Relaxed point defects in AlZn2SiPSe4 (C222)

Each is one defect in a periodic cell, named by the atoms that it adds and removes. Nearby atoms may have rearranged, and its site needn't be the most stable one. Unless it was free, the lattice is the bulk crystal's, which may come from another functional.

One interstitial Zn atom (Al8P8Se32Si8Zn17, charge +2), loosely relaxed in r2SCAN:
73
Lattice="0 0 -11.0649 10.5962 0 -5.5324 2.649 -13.8174 0" pbc="T T T"
Se 12.141 -9.604 -15.166
Se 9.331 -1.47 -15.135
Zn 10.597 -8.203 -13.835
Zn 7.943 -5.604 -13.831
Al 7.954 -0.014 -13.822
Se 6.695 -12.36 -12.55
Se 12.01 -12.369 -12.542
Se 9.058 -9.631 -12.48
Se 4.193 -4.194 -12.478
Se 9.465 -4.193 -12.487
Se 6.554 -1.47 -12.53
P 6.623 -6.91 -12.372
P 11.91 -6.899 -12.381
Zn 5.2 -11.038 -11.153
Zn 10.691 -10.855 -11.15
Si 2.65 -8.182 -11.068
Si 8 -8.15 -11.097
Si 5.3 -5.614 -11.055
Si 10.598 -5.6 -11.075
Zn 2.642 -2.904 -11.074
Zn 7.936 -2.898 -11.061
Al 5.234 -0.058 -11.123
Al 10.593 -0.009 -11.066
P 3.953 -6.885 -9.757
Se 9.315 -12.432 -9.703
Se 6.665 -9.553 -9.739
Se 12.147 -9.613 -9.656
P 9.278 -6.892 -9.747
Se 1.102 -4.191 -9.657
Se 3.871 -12.373 -9.604
Se 6.415 -4.197 -9.638
Se 4.049 -1.467 -9.597
Se 9.348 -1.477 -9.613
Zn 10.689 -8.136 -8.369
Al 2.583 -0.062 -8.356
Zn 7.95 -11.009 -8.303
Zn 2.626 -5.588 -8.303
Zn 7.94 -5.597 -8.3
Zn 5.211 -8.14 -8.24
Al 8.009 -0.064 -8.243
Se 12.017 -12.37 -6.997
Se 4.174 -4.198 -6.951
Se 9.462 -4.193 -6.958
Se 1.239 -1.477 -6.991
Se 6.542 -1.472 -7.001
Se 6.579 -12.426 -6.898
Se 3.745 -9.609 -6.947
Se 9.235 -9.554 -6.863
P 6.613 -6.898 -6.85
Zn 5.201 -10.852 -5.455
Si 2.647 -8.158 -5.534
Si 7.9 -8.152 -5.502
Si 5.293 -5.604 -5.525
Si 10.584 -5.611 -5.545
Zn 2.643 -2.896 -5.538
Zn 7.942 -2.902 -5.518
Al 5.356 -0.059 -5.477
Al 10.593 -0.043 -5.536
Zn 10.693 -11.044 -5.438
P 3.985 -6.903 -4.221
P 9.271 -6.908 -4.222
Se 3.884 -12.374 -4.061
Se 6.834 -9.629 -4.121
Se 1.121 -4.198 -4.113
Se 6.414 -4.196 -4.105
Se 4.036 -1.473 -4.072
Se 9.19 -12.364 -4.046
Zn 5.301 -8.203 -2.763
Zn 2.668 -5.593 -2.771
Al 2.639 -0.017 -2.777
Se 1.259 -1.474 -1.467
Se 3.753 -9.608 -1.436
P 1.341 -6.883 -1.308

One interstitial Zn atom (Al8P8Se32Si8Zn17, charge +1, atomic moments summing to 0.3 μB), loosely relaxed in r2SCAN:
73
Lattice="0 0 -11.0649 10.5962 0 -5.5324 2.649 -13.8174 0" pbc="T T T"
Se 12.122 -9.613 -15.173
Se 9.33 -1.473 -15.136
Zn 10.594 -8.194 -13.845
Zn 7.926 -5.588 -13.829
Al 7.953 -0.014 -13.829
Se 6.692 -12.365 -12.548
Se 12.004 -12.369 -12.541
Se 9.065 -9.624 -12.477
Se 4.189 -4.198 -12.475
Se 9.466 -4.193 -12.469
Se 6.56 -1.483 -12.544
P 6.617 -6.907 -12.372
P 11.909 -6.899 -12.38
Zn 5.206 -11.032 -11.148
Zn 10.686 -10.848 -11.149
Si 2.635 -8.174 -11.059
Si 7.992 -8.137 -11.09
Si 5.295 -5.63 -11.052
Si 10.605 -5.614 -11.063
Zn 2.646 -2.91 -11.075
Zn 7.939 -2.902 -11.056
Al 5.237 -0.073 -11.136
Al 10.591 -0.002 -11.069
Se 9.314 -12.451 -9.723
Se 6.672 -9.563 -9.729
Se 12.154 -9.619 -9.662
P 3.95 -6.89 -9.742
P 9.279 -6.893 -9.737
Se 1.106 -4.185 -9.655
Se 3.874 -12.378 -9.607
Se 6.413 -4.202 -9.64
Se 4.046 -1.467 -9.6
Se 9.347 -1.47 -9.616
Zn 10.689 -8.159 -8.373
Al 2.586 -0.061 -8.355
Zn 7.986 -11.016 -8.306
Zn 2.626 -5.583 -8.298
Zn 7.934 -5.607 -8.293
Zn 5.227 -8.137 -8.232
Al 8.01 -0.059 -8.247
Se 12.041 -12.389 -7.002
Se 1.231 -1.469 -6.993
Se 6.546 -1.465 -7.001
Se 6.583 -12.425 -6.908
Se 3.758 -9.615 -6.949
Se 9.258 -9.584 -6.883
Se 4.145 -4.164 -6.948
Se 9.464 -4.207 -6.942
P 6.597 -6.876 -6.831
Zn 10.694 -11.047 -5.488
Zn 5.216 -10.846 -5.457
Si 2.652 -8.153 -5.533
Si 7.874 -8.105 -5.474
Si 5.279 -5.607 -5.536
Si 10.594 -5.633 -5.529
Zn 2.633 -2.88 -5.535
Zn 7.942 -2.908 -5.521
Al 5.351 -0.055 -5.48
Al 10.603 -0.057 -5.537
P 3.987 -6.901 -4.215
P 9.253 -6.882 -4.196
Se 3.886 -12.369 -4.066
Se 9.203 -12.363 -4.061
Se 6.83 -9.632 -4.114
Se 1.12 -4.19 -4.11
Se 6.401 -4.187 -4.117
Se 4.036 -1.467 -4.068
Zn 5.31 -8.206 -2.776
Zn 2.66 -5.598 -2.779
Al 2.638 -0.014 -2.782
Se 1.27 -1.48 -1.473
Se 3.76 -9.599 -1.421
P 1.333 -6.887 -1.317

One interstitial Al atom (Al9P8Se32Si8Zn16, charge +3), relaxed in r2SCAN:
73
Lattice="0 0 -11.0649 10.5962 0 -5.5324 2.649 -13.8174 0" pbc="T T T"
Se 12.133 -9.618 -15.173
Se 9.337 -1.47 -15.122
Zn 10.606 -8.196 -13.849
Zn 7.945 -5.613 -13.831
Al 7.951 -0.019 -13.816
Se 6.696 -12.354 -12.564
Se 11.998 -12.369 -12.535
Se 9.061 -9.631 -12.499
Se 4.194 -4.196 -12.483
Se 9.461 -4.189 -12.489
Se 6.541 -1.454 -12.515
P 6.627 -6.925 -12.355
P 11.911 -6.897 -12.385
Zn 5.16 -11.096 -11.17
Zn 10.719 -10.81 -11.18
Si 2.645 -8.19 -11.067
Si 8.036 -8.142 -11.107
Si 5.296 -5.614 -11.056
Si 10.605 -5.592 -11.082
Zn 2.641 -2.911 -11.084
Zn 7.936 -2.892 -11.061
Al 5.19 -0.068 -11.134
Al 10.594 -0.001 -11.067
P 3.956 -6.897 -9.76
Se 9.312 -12.407 -9.678
Se 6.648 -9.571 -9.72
Se 12.164 -9.618 -9.652
P 9.278 -6.875 -9.745
Se 1.105 -4.19 -9.656
Se 3.839 -12.373 -9.592
Se 6.413 -4.193 -9.647
Se 4.056 -1.483 -9.593
Se 9.338 -1.455 -9.613
Zn 10.713 -8.115 -8.402
Al 2.563 -0.08 -8.399
Al 7.948 -10.997 -8.297
Zn 2.63 -5.59 -8.308
Zn 7.938 -5.577 -8.299
Zn 5.171 -8.12 -8.197
Al 8.028 -0.08 -8.199
Se 12.058 -12.373 -7.012
Se 4.175 -4.198 -6.953
Se 9.469 -4.19 -6.953
Se 1.252 -1.459 -6.989
Se 6.536 -1.486 -7.004
Se 6.575 -12.406 -6.92
Se 3.717 -9.621 -6.949
Se 9.248 -9.575 -6.872
P 6.612 -6.884 -6.852
Si 2.646 -8.148 -5.533
Si 7.857 -8.146 -5.49
Si 5.283 -5.601 -5.518
Si 10.592 -5.61 -5.546
Zn 2.651 -2.896 -5.543
Zn 7.957 -2.903 -5.508
Al 5.4 -0.067 -5.465
Al 10.598 -0.064 -5.536
Zn 10.74 -11.107 -5.424
Zn 5.164 -10.813 -5.427
P 3.98 -6.903 -4.211
P 9.267 -6.922 -4.243
Se 3.893 -12.374 -4.065
Se 6.83 -9.639 -4.105
Se 1.121 -4.186 -4.12
Se 6.422 -4.201 -4.107
Se 4.047 -1.454 -4.088
Se 9.193 -12.355 -4.034
Zn 5.296 -8.199 -2.752
Zn 2.657 -5.588 -2.771
Al 2.641 -0.023 -2.782
Se 1.26 -1.48 -1.477
Se 3.761 -9.615 -1.426
P 1.338 -6.893 -1.31

One interstitial Al atom (Al9P8Se32Si8Zn16, charge +2, atomic moments summing to 0.4 μB), loosely relaxed in r2SCAN:
73
Lattice="0 0 -11.0649 10.5962 0 -5.5324 2.649 -13.8174 0" pbc="T T T"
Se 12.086 -9.622 -15.173
Se 9.345 -1.48 -15.135
Zn 10.585 -8.161 -13.853
Zn 7.924 -5.534 -13.782
Al 7.95 -0.03 -13.841
Se 6.695 -12.36 -12.574
Se 11.989 -12.369 -12.559
Se 6.55 -1.505 -12.567
Se 9.058 -9.619 -12.489
Se 4.187 -4.226 -12.467
P 11.909 -6.897 -12.372
Se 9.481 -4.165 -12.436
P 6.621 -6.914 -12.347
Zn 5.182 -11.069 -11.166
Zn 10.718 -10.808 -11.186
Al 5.193 -0.119 -11.19
Al 13.24 -13.8 -11.085
Si 8.027 -8.137 -11.091
Zn 2.643 -2.93 -11.08
Si 2.627 -8.195 -11.045
Si 5.296 -5.628 -11.029
Si 10.606 -5.602 -11.048
Zn 7.937 -2.887 -11.043
Se 9.323 -12.499 -9.778
Se 6.677 -9.594 -9.705
Se 12.173 -9.633 -9.658
P 3.956 -6.912 -9.734
P 9.279 -6.892 -9.715
Se 3.847 -12.381 -9.614
Se 1.117 -4.192 -9.648
Se 6.417 -4.196 -9.629
Se 4.053 -1.493 -9.611
Se 9.356 -1.451 -9.622
Al 8.044 -11.076 -8.362
Zn 10.684 -8.197 -8.373
Al 2.577 -0.073 -8.408
Zn 2.634 -5.588 -8.287
Zn 7.932 -5.594 -8.264
Zn 5.213 -8.119 -8.172
Al 8.034 -0.079 -8.219
Se 6.594 -12.406 -6.954
Se 12.089 -12.402 -7.025
Se 9.289 -9.719 -6.97
Se 6.544 -1.482 -7.016
Se 1.243 -1.44 -7.002
Se 3.73 -9.616 -6.947
Se 9.471 -4.19 -6.941
Se 4.125 -4.141 -6.945
P 11.895 -6.916 -6.821
P 6.573 -6.831 -6.797
Zn 10.724 -11.11 -5.499
Si 2.647 -8.15 -5.525
Si 5.245 -5.563 -5.522
Si 10.571 -5.616 -5.512
Zn 2.614 -2.873 -5.532
Zn 7.949 -2.909 -5.511
Al 5.394 -0.055 -5.49
Zn 5.221 -10.773 -5.431
Si 7.866 -8.034 -5.445
P 3.967 -6.888 -4.205
P 9.231 -6.826 -4.151
Se 3.914 -12.36 -4.1
Se 9.203 -12.36 -4.054
Se 6.839 -9.595 -4.092
Se 1.118 -4.187 -4.091
Se 6.39 -4.162 -4.102
Se 4.036 -1.437 -4.104
Zn 5.303 -8.191 -2.767
Al 2.633 -0.011 -2.795
Zn 2.629 -5.613 -2.743
Se 1.278 -1.496 -1.489
Se 3.762 -9.599 -1.41
Al 0.015 -0.084 -0.02

One interstitial Si atom (Al8P8Se32Si9Zn16, charge +4), relaxed in r2SCAN:
73
Lattice="0 0 -11.0649 10.5962 0 -5.5324 2.649 -13.8174 0" pbc="T T T"
Se 12.114 -9.653 -15.179
Se 9.34 -1.447 -15.184
Al 7.93 -0.033 -13.863
Zn 10.562 -8.208 -13.834
Zn 7.926 -5.598 -13.847
Se 6.775 -12.388 -12.571
Se 11.978 -12.348 -12.582
Se 6.551 -1.499 -12.565
Se 9.057 -9.633 -12.494
Se 4.163 -4.202 -12.507
Se 9.478 -4.225 -12.498
P 11.909 -6.959 -12.359
P 6.61 -6.923 -12.391
Zn 10.414 -11.148 -11.184
Al 10.424 -0.089 -11.158
Si 7.927 -8.21 -11.082
Si 5.275 -5.628 -11.099
Si 10.584 -5.633 -11.065
Zn 7.909 -2.957 -11.11
Zn 2.651 -2.932 -11.052
Al 5.288 -0.097 -11.085
Zn 5.457 -11.159 -10.978
Si 2.507 -8.146 -11.029
Al 0.131 -0.086 -11.004
P 3.952 -6.954 -9.806
P 9.251 -6.93 -9.775
Se 6.801 -9.633 -9.667
Se 11.96 -9.645 -9.676
Se 6.386 -4.221 -9.666
Se 9.092 -12.386 -9.597
Se 3.885 -12.35 -9.582
Se 1.113 -4.219 -9.644
Se 4.016 -1.485 -9.6
Se 9.334 -1.513 -9.609
Al 7.834 -0.101 -8.455
Zn 5.294 -8.204 -8.332
Zn 2.638 -5.632 -8.31
Zn 7.934 -5.604 -8.324
Al 2.633 -0.029 -8.295
Zn 10.442 -8.138 -8.185
Se 6.66 -12.374 -7
Se 11.883 -12.362 -6.983
Se 3.744 -9.648 -6.982
Se 8.976 -9.634 -6.971
Se 4.144 -4.2 -6.972
Se 9.467 -4.203 -6.969
Se 1.219 -1.447 -6.978
Se 6.558 -1.447 -6.995
P 6.598 -6.902 -6.874
P 11.888 -6.888 -6.87
Zn 5.428 -10.771 -5.667
Si 2.761 -8.138 -5.6
Si 5.305 -5.589 -5.567
Zn 7.948 -2.907 -5.557
Al 5.279 0 -5.552
Si 7.923 -8.149 -5.548
Si 10.558 -5.605 -5.526
Zn 2.61 -2.908 -5.542
Zn 10.422 -10.769 -5.427
P 3.973 -6.875 -4.225
P 9.256 -6.909 -4.224
Se 3.968 -12.36 -4.112
Se 9.2 -12.383 -4.098
Se 6.877 -9.636 -4.124
Se 1.098 -4.209 -4.124
Se 6.405 -4.18 -4.133
Se 4.001 -1.445 -4.106
Zn 5.419 -8.129 -2.919
Si 2.632 -11.015 -2.779
Zn 2.629 -5.581 -2.778
Al 2.727 -0.1 -2.645
Se 1.222 -1.508 -1.49
Se 3.909 -9.643 -1.424

One interstitial Si atom (Al8P8Se32Si9Zn16, charge +3, atomic moments summing to 0.6 μB), relaxed in r2SCAN:
73
Lattice="0 0 -11.0649 10.5962 0 -5.5324 2.649 -13.8174 0" pbc="T T T"
Se 9.319 -1.446 -15.21
Se 12.107 -9.619 -15.144
Al 7.904 -0.023 -13.911
Zn 10.563 -8.204 -13.798
Zn 7.923 -5.602 -13.823
Se 6.678 -12.367 -12.602
Se 11.971 -12.388 -12.612
Se 6.543 -1.485 -12.584
Se 9.046 -9.632 -12.478
Se 4.16 -4.208 -12.483
Se 9.473 -4.229 -12.475
P 6.613 -6.908 -12.354
P 11.906 -6.941 -12.332
Al 10.458 -0.188 -11.269
Zn 10.475 -11.119 -11.183
Si 7.933 -8.204 -11.054
Si 5.272 -5.618 -11.055
Zn 2.621 -2.921 -11.063
Zn 7.891 -2.945 -11.107
Al 0.077 -0.062 -11.063
Al 5.26 -0.058 -11.139
Zn 5.387 -11.051 -11.01
Si 10.579 -5.631 -11.035
Si 2.543 -8.074 -10.943
Se 11.993 -9.658 -9.656
P 3.952 -6.873 -9.699
P 9.257 -6.929 -9.737
Se 4.027 -1.477 -9.652
Se 9.324 -1.517 -9.652
Se 3.88 -12.367 -9.625
Se 9.115 -12.387 -9.645
Se 6.808 -9.627 -9.641
Se 1.095 -4.204 -9.629
Se 6.397 -4.208 -9.642
Al 7.859 -0.082 -8.464
Zn 5.296 -8.202 -8.302
Zn 7.925 -5.612 -8.297
Al 2.635 -0.043 -8.339
Zn 10.486 -8.149 -8.164
Zn 2.626 -5.578 -8.244
Se 6.682 -12.386 -7.06
Se 1.246 -1.561 -7.1
Se 11.909 -12.348 -7.037
Se 3.75 -9.643 -6.952
Se 9.454 -4.201 -6.957
Se 6.562 -1.457 -7.029
Se 8.995 -9.632 -6.947
Se 4.171 -4.18 -6.943
P 6.598 -6.909 -6.834
P 11.887 -6.873 -6.818
Zn 5.406 -10.86 -5.658
Si 2.727 -8.162 -5.556
Zn 7.923 -2.912 -5.56
Al 5.283 -0.006 -5.592
Zn 10.493 -10.782 -5.454
Si 7.919 -8.169 -5.516
Si 5.293 -5.596 -5.536
Si 10.544 -5.6 -5.509
Zn 2.615 -2.912 -5.538
Se 3.97 -12.576 -4.34
P 3.971 -6.892 -4.202
P 9.249 -6.913 -4.199
Se 9.183 -12.367 -4.138
Se 6.823 -9.647 -4.113
Se 1.103 -4.207 -4.101
Se 6.407 -4.19 -4.111
Se 4.051 -1.481 -4.132
Si 2.839 -11.042 -2.815
Zn 5.384 -8.145 -2.841
Zn 2.628 -5.595 -2.754
Al 2.699 -0.106 -2.757
Se 1.221 -1.494 -1.517
Se 3.848 -9.478 -1.275

Se in place of one Zn atom (Al8P8Se33Si8Zn15, charge +2), relaxed in r2SCAN:
72
Lattice="0 0 -11.0649 10.5962 0 -5.5324 2.649 -13.8174 0" pbc="T T T"
Se 12.095 -9.661 -15.184
Se 9.352 -1.454 -15.149
Zn 10.561 -8.244 -13.924
Zn 7.958 -5.613 -13.796
Al 7.95 -0.007 -13.828
Se 12.006 -12.372 -12.536
Se 6.701 -12.342 -12.528
Se 9.096 -9.599 -12.474
Se 4.131 -4.196 -12.469
Se 9.479 -4.19 -12.484
Se 6.54 -1.46 -12.535
P 11.921 -6.988 -12.39
P 6.598 -6.906 -12.354
Al 7.945 -13.812 -11.072
Zn 10.607 -10.988 -11.078
Si 2.544 -8.231 -11.08
Si 7.949 -8.189 -11.069
Si 5.288 -5.571 -11.073
Si 10.6 -5.567 -11.064
Zn 2.632 -2.779 -11.104
Zn 7.929 -2.835 -11.067
Zn 5.303 -10.981 -11.047
P 9.295 -6.903 -9.784
Se 0.918 -4.111 -9.829
Se 6.816 -9.601 -9.656
Se 12.126 -9.584 -9.692
P 3.977 -6.992 -9.741
Se 3.895 -12.368 -9.599
Se 9.194 -12.359 -9.607
Se 6.403 -4.198 -9.645
Se 4.043 -1.462 -9.605
Se 9.34 -1.466 -9.606
Zn 10.579 -8.221 -8.314
Zn 7.934 -5.614 -8.342
Se 2.658 -5.526 -8.289
Al 2.652 0.001 -8.301
Al 7.944 0.001 -8.313
Zn 5.341 -8.255 -8.218
Se 6.708 -12.37 -7.004
Se 11.991 -12.36 -7.01
Se 3.797 -9.662 -6.958
Se 9.078 -9.635 -6.955
Se 9.42 -4.175 -7.02
Se 1.254 -1.468 -7.006
Se 6.541 -1.453 -6.994
P 11.889 -6.908 -6.865
P 6.656 -6.912 -6.833
Se 4.37 -4.123 -6.777
Zn 10.568 -11.002 -5.554
Si 10.486 -5.641 -5.639
Al 7.947 -13.813 -5.526
Zn 5.324 -10.997 -5.522
Si 2.757 -8.232 -5.524
Si 7.949 -8.233 -5.535
Zn 2.65 -2.777 -5.495
Zn 7.945 -2.843 -5.542
Al 0.001 -0.008 -5.532
Si 5.411 -5.652 -5.432
P 4.002 -6.907 -4.203
P 9.241 -6.905 -4.241
Se 3.89 -12.357 -4.074
Se 9.198 -12.373 -4.058
Se 6.818 -9.636 -4.116
Se 1.162 -4.195 -4.132
Se 6.47 -4.176 -4.059
Se 4.062 -1.44 -4.037
Al 5.297 -13.785 -2.766
Zn 5.318 -8.222 -2.762
Zn 2.645 -5.62 -2.769
Se 1.231 -1.438 -1.502
Se 3.776 -9.588 -1.374
Al 2.646 -13.806 -0.014

Se in place of one Zn atom (Al8P8Se33Si8Zn15, charge +1, atomic moments summing to 0.6 μB), relaxed in r2SCAN:
72
Lattice="0 0 -11.0649 10.5962 0 -5.5324 2.649 -13.8174 0" pbc="T T T"
Se 12.101 -9.645 -15.214
Se 9.351 -1.441 -15.135
Zn 10.563 -8.229 -13.94
Al 10.592 -13.814 -13.832
Zn 7.989 -5.616 -13.799
Se 11.999 -12.366 -12.537
Se 6.706 -12.342 -12.526
Se 9.101 -9.602 -12.487
Se 4.141 -4.196 -12.479
Se 9.484 -4.176 -12.478
Se 6.542 -1.454 -12.534
P 6.611 -6.913 -12.386
P 11.886 -7.014 -12.345
Zn 5.303 -10.968 -11.061
Zn 10.602 -10.976 -11.075
Si 2.571 -8.232 -11.131
Si 7.946 -8.194 -11.082
Si 5.281 -5.606 -11.095
Si 10.58 -5.582 -11.064
Zn 2.593 -2.846 -11.083
Zn 7.927 -2.843 -11.062
Al 5.289 -0.001 -11.068
Al 10.593 -0.001 -11.069
P 4.008 -7.049 -9.825
P 9.272 -6.905 -9.778
Se 0.957 -4.123 -9.793
Se 6.847 -9.634 -9.67
Se 6.38 -4.205 -9.664
Se 3.899 -12.362 -9.602
Se 9.196 -12.365 -9.609
Se 12.116 -9.626 -9.649
Se 4.028 -1.464 -9.619
Se 9.341 -1.457 -9.606
Al 10.599 -13.81 -8.312
Zn 5.335 -8.271 -8.269
Zn 10.572 -8.217 -8.321
Zn 7.911 -5.612 -8.342
Al 2.652 -0.001 -8.307
Se 2.866 -5.726 -8.038
Se 6.702 -12.368 -7.003
Se 11.992 -12.356 -7.009
Se 3.779 -9.652 -6.952
Se 9.065 -9.628 -6.96
Se 9.402 -4.178 -7.034
Se 1.251 -1.458 -7.002
Se 6.558 -1.434 -6.984
P 11.885 -6.902 -6.883
P 6.615 -6.903 -6.846
Se 4.374 -3.999 -6.726
Zn 10.567 -10.985 -5.56
Si 7.945 -8.2 -5.552
Si 10.529 -5.59 -5.624
Al 7.946 -13.805 -5.523
Al 13.24 -13.804 -5.54
Zn 5.315 -10.98 -5.53
Si 2.706 -8.247 -5.502
Zn 2.617 -2.769 -5.462
Zn 7.963 -2.847 -5.536
Si 5.383 -5.607 -5.446
P 9.255 -6.886 -4.264
P 3.985 -6.896 -4.22
Se 3.889 -12.355 -4.078
Se 9.192 -12.356 -4.061
Se 6.819 -9.615 -4.135
Se 1.136 -4.205 -4.124
Se 6.499 -4.185 -4.048
Se 4.053 -1.418 -4.028
Al 5.29 -13.777 -2.754
Zn 5.301 -8.217 -2.781
Zn 2.647 -5.616 -2.77
Se 1.235 -1.427 -1.49
Se 3.775 -9.631 -1.426

Se in place of one Al atom (Al7P8Se33Si8Zn16, charge +1), relaxed in r2SCAN:
72
Lattice="0 0 -11.0649 10.5962 0 -5.5324 2.649 -13.8174 0" pbc="T T T"
Se 12.124 -9.626 -15.2
Se 9.347 -1.438 -15.153
Zn 7.948 -5.606 -13.853
Zn 10.599 -8.21 -13.818
Al 7.952 -0.002 -13.835
Se 6.56 -1.486 -12.56
Se 6.677 -12.386 -12.491
Se 11.997 -12.383 -12.518
Se 9.073 -9.623 -12.475
Se 4.171 -4.213 -12.504
Se 9.476 -4.198 -12.469
P 6.633 -6.897 -12.381
Zn 5.298 -10.897 -11.094
Zn 10.6 -10.945 -11.071
Si 2.652 -8.191 -11.077
Si 7.948 -8.189 -11.071
Si 5.29 -5.627 -11.077
Si 10.599 -5.627 -11.056
Zn 2.638 -2.918 -11.091
Zn 7.944 -2.87 -11.067
Al 5.332 -0.031 -11.094
Al 10.553 -0.027 -11.041
P 3.971 -6.909 -9.76
P 9.259 -6.903 -9.753
Se 6.822 -9.616 -9.662
Se 12.118 -9.622 -9.661
Se 1.118 -4.209 -9.658
Se 6.416 -4.2 -9.664
Se 9.194 -12.386 -9.623
Se 3.759 -12.196 -9.635
Se 4.18 -1.622 -9.629
Se 9.329 -1.481 -9.574
Se 5.298 -13.81 -8.293
Zn 5.3 -8.206 -8.309
Zn 10.592 -8.212 -8.324
Zn 2.644 -5.614 -8.304
Zn 7.945 -5.61 -8.282
Al 7.938 0.001 -8.301
Se 11.988 -12.336 -7.034
Se 6.821 -12.212 -6.972
Se 1.124 -1.621 -6.958
Se 6.547 -1.443 -6.984
Se 3.771 -9.616 -6.949
Se 9.066 -9.627 -6.936
Se 4.175 -4.207 -6.947
Se 9.47 -4.2 -6.941
P 1.325 -6.908 -6.842
P 6.618 -6.917 -6.843
P 11.906 -6.926 -6.848
Al 13.203 -13.791 -5.562
Al 7.989 -13.803 -5.507
Zn 10.599 -10.955 -5.54
Zn 5.283 -10.895 -5.509
Si 2.649 -8.19 -5.534
Si 7.941 -8.193 -5.526
Si 5.296 -5.63 -5.534
Si 10.59 -5.634 -5.537
Zn 2.664 -2.923 -5.5
Zn 7.943 -2.875 -5.532
P 3.972 -6.911 -4.222
P 9.278 -6.92 -4.22
Se 3.914 -12.39 -4.108
Se 6.821 -9.612 -4.102
Se 1.119 -4.212 -4.097
Se 6.418 -4.199 -4.125
Se 4.035 -1.434 -4.1
Se 9.204 -12.341 -4.045
Zn 5.304 -8.185 -2.766
Zn 2.64 -5.638 -2.765
Al 2.648 -0.001 -2.766
Se 3.771 -9.606 -1.441
Se 1.263 -1.434 -1.429

Se in place of one Si atom (Al8P8Se33Si7Zn16, charge +2), relaxed in r2SCAN:
72
Lattice="0 0 -11.0649 10.5962 0 -5.5324 2.649 -13.8174 0" pbc="T T T"
Se 12.107 -9.74 -15.064
Se 9.35 -1.463 -15.126
Zn 10.564 -8.233 -13.787
Zn 7.948 -5.614 -13.833
Al 7.937 -0.015 -13.84
Se 6.726 -12.382 -12.553
Se 11.962 -12.321 -12.561
Se 9.042 -9.639 -12.458
Se 4.177 -4.16 -12.483
Se 9.471 -4.212 -12.475
Se 6.548 -1.469 -12.531
P 6.614 -6.932 -12.39
P 11.911 -6.926 -12.37
Zn 5.32 -11.033 -11.09
Zn 10.563 -10.975 -11.05
Si 7.934 -8.201 -11.055
Se 2.656 -8.13 -11.06
Si 5.344 -5.571 -11.123
Si 10.589 -5.629 -11.065
Zn 2.637 -2.817 -11.071
Zn 7.977 -2.829 -11.083
Al 5.306 -0.012 -11.059
P 9.26 -6.907 -9.753
Se 6.773 -9.625 -9.67
Se 12.106 -9.621 -9.666
P 4.034 -6.786 -9.669
Se 6.429 -4.198 -9.661
Se 3.899 -12.376 -9.616
Se 9.178 -12.362 -9.589
Se 1.124 -4.163 -9.642
Se 4.048 -1.461 -9.597
Se 9.353 -1.416 -9.617
Al 5.307 -13.812 -8.304
Al 10.586 -13.813 -8.3
Zn 5.315 -8.229 -8.264
Zn 10.59 -8.223 -8.334
Zn 7.946 -5.607 -8.302
Zn 2.575 -5.544 -8.235
Se 6.709 -12.359 -7.01
Se 11.99 -12.371 -6.986
Se 6.546 -1.472 -7.014
Se 1.238 -1.419 -6.989
Se 3.795 -9.621 -6.93
Se 9.126 -9.619 -6.929
P 11.878 -6.795 -6.918
Se 4.178 -4.196 -6.945
Se 9.47 -4.203 -6.943
P 6.638 -6.906 -6.848
Al 5.282 -0.022 -5.555
Al 2.648 -13.762 -5.54
Zn 5.332 -10.977 -5.534
Zn 10.572 -11.034 -5.505
Si 2.65 -8.199 -5.534
Si 7.963 -8.199 -5.542
Si 5.313 -5.622 -5.535
Si 10.556 -5.57 -5.478
Zn 2.628 -2.839 -5.54
Zn 7.931 -2.834 -5.519
Al 10.594 -0.02 -5.539
P 3.99 -6.921 -4.237
P 9.286 -6.929 -4.212
Se 9.16 -12.395 -4.057
Se 6.856 -9.637 -4.135
Se 1.116 -4.206 -4.116
Se 6.434 -4.208 -4.123
Se 4.046 -1.472 -4.077
Se 3.92 -12.327 -4.042
Zn 5.33 -8.23 -2.817
Zn 2.734 -5.543 -2.835
Al 2.657 -0.014 -2.772
Se 3.78 -9.732 -1.527
Se 1.24 -1.461 -1.488

Se in place of one Si atom (Al8P8Se33Si7Zn16, charge +1, atomic moments summing to 0.6 μB), relaxed in r2SCAN:
72
Lattice="0 0 -11.0649 10.5962 0 -5.5324 2.649 -13.8174 0" pbc="T T T"
Se 9.348 -1.448 -15.132
Se 12.013 -9.817 -14.977
Zn 10.554 -8.25 -13.787
Zn 7.946 -5.613 -13.834
Al 7.935 -0.007 -13.839
Se 6.741 -12.402 -12.541
Se 11.961 -12.334 -12.54
Se 4.175 -4.162 -12.482
Se 9.477 -4.208 -12.484
Se 6.565 -1.475 -12.528
Se 9.02 -9.627 -12.443
P 6.611 -6.919 -12.382
P 11.904 -6.927 -12.371
Zn 5.34 -10.996 -11.112
Zn 10.561 -10.951 -11.052
Se 2.655 -8.171 -11.064
Si 5.332 -5.572 -11.101
Si 10.586 -5.628 -11.067
Zn 2.636 -2.83 -11.07
Zn 7.988 -2.841 -11.075
Al 5.315 -0.029 -11.057
Si 7.922 -8.191 -11.041
Se 6.78 -9.623 -9.651
Se 12.107 -9.616 -9.663
P 9.264 -6.905 -9.748
P 4.021 -6.787 -9.678
Se 6.441 -4.181 -9.661
Se 3.918 -12.361 -9.627
Se 9.185 -12.371 -9.596
Se 1.121 -4.162 -9.645
Se 4.044 -1.465 -9.593
Se 9.359 -1.422 -9.606
Al 5.301 -13.807 -8.309
Al 10.592 -13.809 -8.294
Zn 5.305 -8.218 -8.276
Zn 10.594 -8.217 -8.317
Zn 7.947 -5.601 -8.302
Zn 2.582 -5.553 -8.243
Se 6.707 -12.366 -7.006
Se 11.976 -12.356 -6.98
Se 6.549 -1.472 -7.016
Se 1.238 -1.426 -6.999
Se 3.792 -9.62 -6.931
Se 9.112 -9.62 -6.946
P 6.632 -6.899 -6.851
P 11.882 -6.79 -6.916
Se 4.173 -4.195 -6.941
Se 9.463 -4.187 -6.941
Si 7.973 -8.186 -5.556
Al 5.281 -0.031 -5.554
Al 2.649 -13.779 -5.538
Al 13.242 -13.814 -5.537
Zn 5.337 -10.956 -5.537
Zn 10.554 -10.997 -5.49
Si 2.651 -8.196 -5.533
Si 5.308 -5.62 -5.533
Si 10.567 -5.574 -5.497
Zn 2.627 -2.844 -5.544
Zn 7.933 -2.838 -5.52
Se 6.877 -9.625 -4.153
P 3.987 -6.915 -4.229
P 9.288 -6.92 -4.214
Se 9.149 -12.407 -4.066
Se 3.927 -12.341 -4.061
Se 1.111 -4.194 -4.13
Se 6.428 -4.203 -4.12
Se 4.036 -1.474 -4.079
Zn 5.348 -8.234 -2.822
Zn 2.707 -5.542 -2.827
Al 2.66 -0.011 -2.767
Se 3.885 -9.798 -1.618
Se 1.24 -1.45 -1.476
